Relaxed structures: amorphous As50Sb10Sn10Te30

A learned potential made each cell by melting and quenching, and DFT then relaxed it at 0 K.

A cell of the glass, with its volume free (As50Sb10Sn10Te30), relaxed in r2SCAN+rVV10:
100
Lattice="14.3452 0 0 0 14.3452 0 0 0 14.3452" pbc="T T T"
As 4.023 6.442 0.029
As 8.253 0.637 0.125
Te 4.146 10.146 0.31
Sb 8.902 3.737 0.357
Te 4.079 0.146 0.456
As 8.251 11.563 0.52
Sn 13.903 3.883 0.777
As 9.946 13.317 0.767
Te 12.19 6.498 0.87
As 9.506 9.552 1.288
Sb 1.443 13.04 1.512
Te 6.429 3.608 1.621
As 0.887 1.357 1.691
As 3.175 2.294 1.768
As 2.42 6.76 1.857
Sn 12.24 10.163 2.128
Sb 6.435 0.482 2.153
Sn 9.957 5.665 2.484
As 2.961 9.123 2.453
Te 6.671 11.926 2.585
As 6.037 7.004 2.843
As 12.419 2.709 2.853
Te 13.177 12.798 2.852
As 4.028 5.598 3.36
Te 8.85 2.099 3.617
Sb 13.613 6.259 3.574
As 8.553 9.63 3.581
Te 2.98 12.531 3.795
As 0.058 1.774 4.01
As 4.862 8.808 4.079
As 3.366 1.772 4.226
As 10.187 7.874 4.163
As 1.679 3.64 4.254
As 11.678 4.547 4.285
As 9.746 11.714 4.306
As 12.581 8.571 4.523
As 5.329 3.211 4.797
Sb 7.351 5.601 4.772
Te 1.231 9.523 5.005
Te 10.84 0.727 5.136
As 3.618 7.04 5.349
Sn 0.501 12.384 5.357
As 7.088 1.591 5.527
As 8.117 12.236 6.095
As 9.29 6.922 6.196
As 11.139 10.764 6.215
Sb 4.787 13.65 6.303
As 14.121 5.969 6.429
As 5.573 6.339 6.672
As 1.465 4.112 6.793
As 7.813 8.683 7.129
Te 4.31 10.942 7.115
Sn 11.248 3.532 7.163
Sb 14.197 8.552 7.184
As 9.504 14.044 7.179
Te 2.313 0.264 7.308
Te 7.837 3.378 7.34
As 11.783 12.91 7.302
Sb 4.924 3.838 7.399
Te 13.959 2.378 7.496
As 9.166 10.671 7.736
As 12.81 5.48 8.468
As 11.342 7.44 8.669
Sn 1.862 11.945 8.681
Te 6.326 14.313 8.703
As 9.502 5.908 9.336
Te 4.507 8.166 9.301
As 7.741 7.649 9.452
Sn 5.917 11.476 9.475
Te 11.283 1.545 9.611
Te 1.725 8.471 9.586
Te 11.894 11.535 9.604
Sn 1.417 5.436 9.784
Sn 3.715 0.96 10.082
As 13.935 12.879 10.606
As 8.941 9.346 10.788
As 7.684 2.966 10.879
Sn 13.555 3.117 10.944
Te 3.957 4.459 11.007
Te 12.44 8.136 11.002
Te 3.601 12.424 11.023
As 8.574 13.514 11.083
As 9.512 1.41 11.568
As 10.085 5.633 11.704
As 5.295 7.692 11.779
Te 1.323 1.342 12.149
Te 5.767 1.772 12.317
Sb 6.777 9.875 12.306
As 7.862 4.9 12.508
As 10.139 7.986 12.489
Te 0.773 11.355 12.477
Te 0.542 5.773 12.568
Te 10.545 12.498 12.651
As 6.851 13.718 12.85
As 3.194 8.308 12.987
Sb 13.469 14.094 13.049
Te 12.035 2.428 13.436
As 2.751 4.537 13.363
Te 13.606 9.495 14.015
Te 7.593 8.003 14.305

A cell of the glass, with its volume free (As50Sb10Sn10Te30), relaxed in r2SCAN+rVV10:
100
Lattice="14.4826 0 0 0 14.4826 0 0 0 14.4826" pbc="T T T"
As 7.249 2.776 0.464
As 4.637 8.671 0.518
As 7.956 9.222 0.808
Te 2.188 9.792 0.848
Sb 2.231 1.361 1.08
Sb 9.541 12.496 1.07
Te 12.051 13.827 1.411
As 14.096 7.032 1.502
Sn 3.354 12.592 1.524
Sn 5.301 4.752 1.562
Sn 12.091 8.907 1.643
Sb 14.26 12.121 1.605
Te 0.019 2.914 1.703
As 9.461 5.851 1.656
Sb 6.354 0.616 1.782
As 7.279 7.088 1.927
Te 10.561 1.978 2.335
As 9.72 10.086 2.329
Te 2.872 6.01 2.516
Sb 8.368 3.686 2.84
Te 5.604 11.428 2.899
As 13.047 5.416 3.023
Te 4.159 2.104 3.06
Sn 1.263 8.672 3.497
Te 10.885 7.041 3.714
Te 13.358 10.489 3.769
Sn 9.033 13.621 3.904
As 1.89 4.399 4.372
Te 6.814 7.61 4.447
As 12.048 2.309 4.531
As 5.81 5.143 4.711
As 2.3 13.071 4.679
As 14.475 6.014 4.943
As 12.851 14.454 4.904
Te 6.769 0.428 5.103
Te 8.406 11.021 5.16
As 4.431 11.828 5.215
As 9.554 4.546 5.568
Sb 2.869 9.706 5.85
As 3.602 5.543 5.907
As 10.725 13.821 6.003
As 10.171 2.222 6.141
As 1.037 1.842 6.234
As 10.783 11.371 6.254
As 2.951 0.241 6.42
As 1.08 11.667 6.354
As 7.278 4.235 6.627
As 13.229 4.586 6.646
As 11.309 8.067 6.923
As 13.691 0.44 7.19
As 11.047 5.663 7.45
As 4.045 3.657 7.467
Te 7.855 0.133 7.635
As 7.613 6.441 7.615
As 5.261 7.146 7.932
As 9.175 8.909 8.019
As 0.66 5.295 8.064
Sb 11.971 2.309 8.171
As 7.436 12.074 8.178
As 2 13.198 8.171
As 1.772 3.077 8.261
As 4.137 11.996 8.512
As 13.097 8.123 8.625
As 9.886 11.253 8.584
As 3.317 9.755 9.249
As 5.733 9.147 9.327
Te 4.422 5.245 9.569
Te 9.309 3.801 9.787
Te 4.251 0.964 9.886
Te 14.047 11.765 9.864
As 7.866 5.971 10.02
Te 10.641 0.359 10.06
As 12.254 6.218 10.067
As 9.617 7.797 10.213
As 14.319 4.899 10.323
Sb 11.967 9.927 10.284
Sn 7.881 1.246 10.829
Te 7.124 12.503 10.837
As 4.529 12.942 10.763
Te 13.882 1.639 10.96
Te 1.337 6.885 11.344
Sn 2.082 1.232 11.642
As 6.04 8.163 11.581
As 8.296 9.243 11.72
Te 2.751 9.956 11.846
Sb 13.347 13.51 12.001
Sn 13.206 7.799 12.077
Sn 10.5 3.81 12.526
As 5.157 10.073 12.913
Te 10.778 11.208 13.111
Te 1.544 13.391 13.099
Te 8.259 5.597 13.326
Te 3.344 2.964 13.447
Te 9.084 1.325 13.571
As 9.408 8.052 13.581
Te 4.265 6.444 13.759
Sb 13.365 10.424 13.866
Te 12.492 5.875 14.036
Te 5.25 13.79 14.066
Sn 1.245 5.158 14.399

A cell of the glass, with its volume free (As50Sb10Sn10Te30), relaxed in r2SCAN+rVV10:
100
Lattice="14.38 0 0 0 14.38 0 0 0 14.38" pbc="T T T"
Sb 11.828 3.356 0.41
As 14.255 12.608 0.564
As 9.142 3.048 0.656
As 8.763 5.521 0.677
As 5.241 1.841 0.944
As 11.075 6.457 1.023
As 2.421 4.321 1.103
As 3.135 6.622 1.287
As 13.518 8.664 1.611
As 1.767 0.69 1.731
As 3.212 13.047 1.848
Te 0.917 10.562 1.915
As 5.186 10.319 1.994
Te 9.98 14.252 2.016
As 8.39 9.427 2.215
As 6.347 8.111 2.25
Sn 7.336 12.276 2.5
As 5.261 14.197 2.464
As 4.246 3.472 2.572
Te 0.345 4.884 2.721
As 10.198 7.905 2.777
As 8.148 2.802 2.971
As 7.88 5.319 3.006
As 11.809 9.818 3.008
As 11.477 1.773 3.118
As 2.557 2.072 3.682
Sn 1.647 7.333 3.699
Sb 3.833 10.152 4.349
As 9.518 13.063 4.304
Te 11.922 5.169 4.389
Te 13.435 0.718 4.455
Sn 12.279 12.452 4.507
As 9.538 6.314 4.576
As 9.81 2.503 4.82
Sb 4.494 0.674 4.887
Te 4.011 5.888 4.901
Sb 5.776 8.118 4.97
As 12.847 8.772 5.02
Te 6.325 11.418 5.145
Te 2.338 13.36 5.643
As 8.646 0.485 5.76
Te 0.16 10.702 5.794
Te 6.043 3.584 6.311
As 10.79 9.119 6.387
Sb 14.181 4.164 6.474
Te 0.631 6.905 6.671
As 8.341 4.795 6.824
Te 10.82 11.694 7.034
As 3.449 11.397 7.158
Te 2.489 3.024 7.262
As 9.939 0.089 7.891
Sb 3.145 6.117 7.896
Sb 5.279 13.218 7.941
Te 7.806 7.111 7.979
As 11.258 6.198 8.1
Te 13.626 0.017 8.21
As 6.865 1.859 8.186
As 12.089 8.527 8.441
As 10.697 2.344 8.542
Sn 13.489 11.373 8.566
Te 4.445 8.639 8.728
As 8.551 3.532 8.974
Sn 1.729 1.015 9.122
Te 7.251 11.543 9.107
Te 13.112 4.603 9.19
As 2.069 11.812 9.202
As 5.019 2.341 9.784
As 9.509 6.473 9.878
As 3.516 13.611 10.071
Te 10.185 9.105 10.235
As 5.355 4.719 10.347
Sn 1.127 5.972 10.437
Te 0.438 8.801 10.385
As 2.84 9.837 10.493
Sn 8.807 13.719 10.453
As 10.737 1.762 10.969
Te 11.526 11.988 11.185
Sb 13.108 0.448 11.254
Te 0.842 2.469 11.335
Sn 5.714 10.98 11.681
Te 6.473 1.278 11.766
Sb 7.442 4.015 11.97
Te 7.211 8.377 11.972
Te 11.238 4.167 12.077
As 3.364 6.874 12.065
As 3.851 4.459 12.347
Te 1.345 12.573 12.74
Te 14.347 5.625 13.095
As 10.921 7.868 13.388
Te 7.771 12.242 13.363
As 12.991 9.168 13.631
As 1.713 7.501 13.818
As 3.662 13.369 13.763
Sn 8.884 9.655 13.913
As 5.762 4.568 13.993
Sn 5.302 7.251 13.958
Sb 11.863 11.561 13.979
Te 12.53 0.739 14.116
As 3.136 1.402 14.145
Te 3.958 9.88 14.186

A cell of the glass, with its volume free (As50Sb10Sn10Te30), relaxed in r2SCAN+rVV10:
100
Lattice="14.4174 0 0 0 14.4174 0 0 0 14.4174" pbc="T T T"
Te 11.089 10.547 0.247
As 13.369 2.423 0.512
As 13.116 5.73 0.473
Te 9.612 6.725 0.453
As 5.355 4.208 0.588
Te 0.955 11.485 0.794
As 5.287 10.053 0.932
As 0.587 4.22 1.058
As 13.338 8.148 1.075
As 4.341 13.571 1.265
As 7.399 8.866 1.494
Sb 2.537 6.989 1.612
As 1.533 0.23 1.722
As 3.024 2.239 1.961
As 6.15 12.079 2.012
As 6.714 1.661 2.087
Sb 9.311 4.535 2.374
As 6.33 6.898 2.531
As 3.575 9.323 2.571
Te 13.651 1.036 2.817
Te 11.183 11.8 2.818
As 8.234 14.223 2.753
As 4.653 0.777 3.148
Sn 13.839 11.15 3.073
Te 11.894 5.223 3.307
As 8.335 9.985 3.49
Te 10.133 1.533 3.574
Te 14.196 8.415 3.585
Te 4.079 4.606 4.212
As 8.004 6.165 4.164
As 9.68 8.003 4.17
As 4.993 8.146 4.212
Sn 14.311 3.712 4.372
As 5.449 11.976 4.407
As 7.109 13.78 4.985
As 6.539 9.887 5.144
Te 14.221 12.88 5.203
As 5.914 3.136 5.389
Te 2.17 1.517 5.611
Sb 2.54 12.671 5.921
Te 0.886 6.334 6.078
Te 2.733 9.817 6.141
Te 9.098 12.447 6.078
Sb 10.627 0.455 6.183
Sn 3.794 6.386 6.498
As 8.371 1.81 6.696
Te 12.7 3.126 6.758
Te 9.588 8.383 6.8
As 4.465 1.687 6.896
Sb 12.362 7.682 6.878
As 6.704 4.878 7.095
As 9.053 4.047 7.449
Sn 0.298 1.043 7.856
Te 13.581 10.031 7.981
As 3.63 3.656 8.079
Sn 0.21 4.705 8.324
As 7.221 0.523 8.468
As 12.53 13.424 8.563
Te 5.863 8.34 8.665
Te 1.82 12.851 8.701
Sb 3.524 10.073 8.936
As 11.4 11.221 8.906
Sn 7.881 10.588 9.05
As 5.676 4.258 9.268
As 5.446 12.049 9.266
As 10.863 0.687 9.449
Te 12.509 6.341 9.431
As 8.948 13.535 9.64
Sn 3.945 0.072 9.906
Te 2.026 2.514 9.857
Te 2.46 6.442 9.876
Sb 9.111 3.364 10.058
As 6.673 2.211 10.226
As 13.844 13.979 10.635
Sn 14.386 8.297 10.725
Te 8.859 6.163 10.76
Sb 4.843 7.226 11.208
As 11.477 11.349 11.361
Te 13.072 2.994 11.524
As 11.862 0.683 11.729
As 13.864 11.826 11.792
Te 11.453 8.801 11.909
Te 7.899 9.734 11.903
Sb 5.489 11.671 11.935
Te 7.98 13.961 12.016
Te 3.491 9.526 12.15
Te 3.11 13.5 12.406
Sn 11.06 4.899 12.889
As 0.227 6.401 12.871
As 6.956 4.035 13.057
As 7.621 6.423 13.107
As 1.778 4.499 13.238
Te 9.179 2.779 13.76
As 0.645 0.881 13.888
As 3.791 5.868 13.902
Sn 8.437 11.67 13.984
As 4.065 2.259 14.106
Sb 13.323 13.15 14.1
As 1.056 8.325 14.229
As 5.876 0.601 14.399

A cell of the glass, with its volume free (As50Sb10Sn10Te30), relaxed in r2SCAN+rVV10:
100
Lattice="14.4175 0 0 0 14.4175 0 0 0 14.4175" pbc="T T T"
Te 10.506 7.477 0.142
Sb 1.362 7.239 0.228
Te 3.731 2.366 0.332
As 7.563 3.102 0.428
Te 14.128 4.48 0.397
As 9.589 11.966 0.366
As 11.449 13.678 0.563
As 3.094 9.386 0.815
As 9.499 4.321 1.349
Sn 5.148 14.287 1.346
Te 14.336 0.543 1.489
Te 6.569 6.661 1.574
Te 6.735 10.82 1.55
As 9.68 0.454 1.779
As 10.935 10.531 1.921
Sn 12.325 5.986 2.094
As 3.042 11.567 2.228
As 10.949 2.51 2.282
Te 14.161 8.137 2.391
As 12.537 12.372 2.375
Sb 1.755 2.427 2.479
Te 6.253 2.455 2.686
Sn 8.585 8.694 2.668
Te 2.965 5.368 2.801
Sb 7.319 13.043 3.362
As 8.749 4.777 3.71
Sb 4.803 7.292 3.705
As 1.018 11.139 3.69
Te 3.056 0.363 4.025
As 10.442 6.534 3.967
As 4.619 10.738 4.014
Te 13.653 4.17 4.467
Sb 11.307 13.513 4.453
As 10.053 2.853 4.617
As 9.311 11.776 4.651
As 0.94 13.386 4.841
Te 7.852 1.467 4.953
Sb 1.245 6.066 4.997
As 11.787 9.263 4.963
As 5.374 12.744 5.162
As 2.651 10.47 5.542
As 4.23 3.552 5.59
Te 7.414 8.891 5.563
Te 5.667 5.781 5.919
Te 12.692 11.571 6.022
Sn 11.616 5.475 6.237
As 9.878 8.432 6.473
Te 13.139 7.923 6.783
As 2.384 12.602 6.758
As 8.828 12.491 6.936
As 2.473 4.537 6.994
Te 1.02 2.368 7.314
Sn 6.455 11.151 7.257
Te 5.33 1.936 7.437
Te 3.404 8.661 7.563
Sb 10.33 10.582 8.121
As 0.785 11.326 8.139
Te 9.668 1.763 8.161
Te 8.413 5.965 8.686
Te 12.673 0.003 8.802
As 5.875 5.118 8.996
Sb 3.05 1.517 9.105
Sn 10.762 4.27 9.309
As 4.503 12.065 9.443
As 2.653 10.351 9.471
Te 8.093 9.73 9.7
As 10.716 12.999 9.825
As 0.354 13.096 9.822
As 7.161 13.828 9.876
Te 5.084 7.45 9.999
As 3.402 3.927 10.173
As 9.296 0.581 10.444
Te 11.379 7.797 10.408
As 14.353 5.103 10.466
Te 1.014 7.503 10.452
As 5.742 3.569 10.93
As 13.699 11.276 11.168
As 7.768 11.848 11.327
As 5.538 10.759 11.361
Sn 8.871 6.886 11.509
As 3.664 13.621 11.479
As 5.822 0.518 11.729
Te 0.238 1.61 11.841
As 11.798 12.598 12.004
Te 10.129 4.103 12.169
Sb 1.673 4.048 12.262
As 3.83 6.755 12.276
Sb 12.625 6.134 12.358
As 14.294 8.339 12.694
As 10.416 10.663 12.776
As 2.563 10.349 13.024
Te 5.717 5.105 13.067
As 4.406 12.021 13.205
Te 0.41 11.811 13.539
Sn 1.967 0.078 13.673
As 6.977 13.867 13.691
Sn 5.508 8.603 13.894
As 8.791 1.167 13.966
Sn 12.564 2.092 14.032
As 12.083 9.57 14.335

A cell of the glass, with its volume free (As50Sb10Sn10Te30), relaxed in r2SCAN+rVV10:
100
Lattice="14.4743 0 0 0 14.4743 0 0 0 14.4743" pbc="T T T"
Sb 8.39 5.898 0.117
As 9.589 0.373 0.332
Sn 13.618 10.784 0.302
As 12.283 2.962 0.534
As 7.209 3.48 0.738
As 3.656 5.315 1.202
As 1.81 12.421 1.173
Te 13.717 7.951 1.276
As 12.621 0.68 1.353
Te 9.881 10.412 1.534
Sb 4.831 1.235 1.604
Te 2.993 9.396 1.578
Te 4.392 12.846 1.683
Sb 5.154 7.56 1.775
As 8.739 2 2.025
Te 10.387 5.599 2.249
As 7.159 0.118 2.364
Sb 0.399 1.216 2.767
As 2.272 6.349 2.993
Te 6.344 4.507 3.057
Sn 11.458 8.452 3.105
As 13.089 12.444 3.169
As 0.956 13.174 3.389
Te 0.383 4.556 3.871
As 8.016 11.356 4.016
Te 3.632 1.791 4.213
As 13.277 10.29 4.377
Te 5.624 10.406 4.448
As 10.247 14.244 4.374
Sb 8.678 5.42 4.512
As 14.191 6.999 4.619
As 6.621 14.332 4.73
As 7.399 7.816 4.841
Sn 4.123 13.026 4.849
Te 4.012 6.372 4.932
As 1.241 9.864 4.935
As 13.428 1.496 5.005
As 9.228 9.511 5.186
As 11.895 6.83 5.348
As 12.491 13.638 5.333
Te 9.945 2.159 5.371
As 8.475 13.087 5.793
Sb 5.825 2 6.116
Sb 2.224 4.108 6.353
As 12.021 10.791 6.412
As 1.103 7.922 6.465
Te 1.737 11.535 6.834
Te 0.83 1.496 6.928
As 11.735 8.389 7.245
As 7.332 7.602 7.328
As 6.513 11.029 7.474
As 5.192 8.884 7.624
As 8.646 9.735 7.616
Te 4.821 14.384 7.712
Sn 10.474 1.982 8.135
As 13.892 10.999 8.116
Te 0.182 5.193 8.159
As 14.005 8.518 8.292
Te 4.438 4.31 8.386
Sb 7.783 4.494 8.424
Te 12.187 14.311 8.441
Te 10.721 4.736 8.535
Sn 2.974 1.633 9.177
Te 7.898 1.625 9.273
Sn 9.844 12.537 9.4
As 6.526 11.977 9.827
Te 1.764 13.453 9.913
Te 11.55 10.266 10.018
Te 2.64 7.793 10.092
As 5.179 8.654 10.107
As 4.279 10.967 10.157
As 0.966 3.917 10.282
Sn 13.351 12.418 10.846
Te 7.283 5.777 10.922
Sb 3.179 5.261 11.241
As 10.735 7.124 11.21
Te 7.983 10.265 11.179
As 13.251 4.267 11.44
As 11.352 1.376 11.522
As 13.171 6.728 11.847
Te 4.231 1.842 11.946
As 13.761 1.122 12.053
As 9.529 5.095 12.118
Te 10.654 13.382 12.08
Sn 7.167 2.4 12.197
Te 0.291 10.023 12.314
Sn 3.059 13.679 12.328
As 4.277 11.3 12.596
Sb 2.865 8.923 13.204
As 14.172 3.097 13.43
As 10.347 2.373 13.547
Te 5.897 7.918 13.509
As 10.357 8.142 13.451
Te 7.308 14.292 13.484
As 11.113 10.459 13.718
Te 1.908 6.023 13.83
Sn 6.809 10.866 13.779
As 13.704 13.959 13.895
As 12.195 6.602 14.098
As 1.581 0.045 14.426
